Relaxed structures from a DFT study of the aqueous cleavage of the Si-C bond of Si(OH)3-CH2SiH3 (a cluster model of SiC or SiCO) by HF2⁻; no further explicit waters

They can include metastable forms and fragments. Learned potentials proposed many of the starting structures.

The reactants' complex (1 C, 2 F, 9 H, 3 O and 2 Si atoms, charge -1, singlet), relaxed in B3LYP-D4 in a continuum of water:
17
pbc="F F F"
O -1.094 -1.011 0.066
Si 0.347 -0.322 0.459
O 1.059 -1.178 1.69
O 0.166 1.199 1.045
C 1.394 -0.27 -1.061
Si 0.724 0.677 -2.533
F -2.85 -0.602 2.02
F -1.799 1.257 2.828
H -1.808 -0.959 0.748
H 1.159 -2.134 1.572
H -0.519 1.324 1.749
H 1.587 -1.309 -1.384
H 2.374 0.163 -0.791
H 1.698 0.656 -3.656
H -0.547 0.081 -3.019
H 0.464 2.097 -2.182
H -2.354 0.331 2.45

The products' complex (1 C, 2 F, 9 H, 3 O and 2 Si atoms, charge -1, singlet), relaxed in B3LYP-D4 in a continuum of water:
17
pbc="F F F"
O -1.267 -1.379 -0.21
Si -1.419 -0.635 1.288
O -2.117 -1.468 2.571
O -0.906 0.951 1.503
C 1.929 0.637 -0.797
Si 0.726 0.987 -2.183
F -2.956 -0.067 0.837
F 0.167 -1.223 1.756
H -0.42 -1.832 -0.319
H -1.468 -1.956 3.096
H 0.024 1.009 1.762
H 1.502 -0.079 -0.079
H 2.176 1.564 -0.256
H 0.354 -0.259 -2.905
H 1.334 1.913 -3.179
H -0.521 1.623 -1.686
H 2.863 0.213 -1.2

An intermediate (1 C, 2 F, 9 H, 3 O and 2 Si atoms, charge -1, singlet), relaxed in B3LYP-D4 in a continuum of water:
17
pbc="F F F"
O -0.456 1.195 1.137
Si 0.544 -0.264 0.737
O -0.569 -1.188 1.615
O 1.859 0.421 1.544
C 0.304 0.029 -1.103
Si -1.205 -0.817 -1.8
F 1.489 -1.726 0.438
F 0.125 3.394 0.427
H -0.724 1.239 2.067
H -0.315 -2.121 1.662
H 2.635 -0.158 1.54
H 0.2 1.106 -1.316
H 1.178 -0.342 -1.663
H -2.455 -0.327 -1.158
H -1.343 -0.577 -3.264
H -1.146 -2.29 -1.602
H -0.12 2.424 0.739
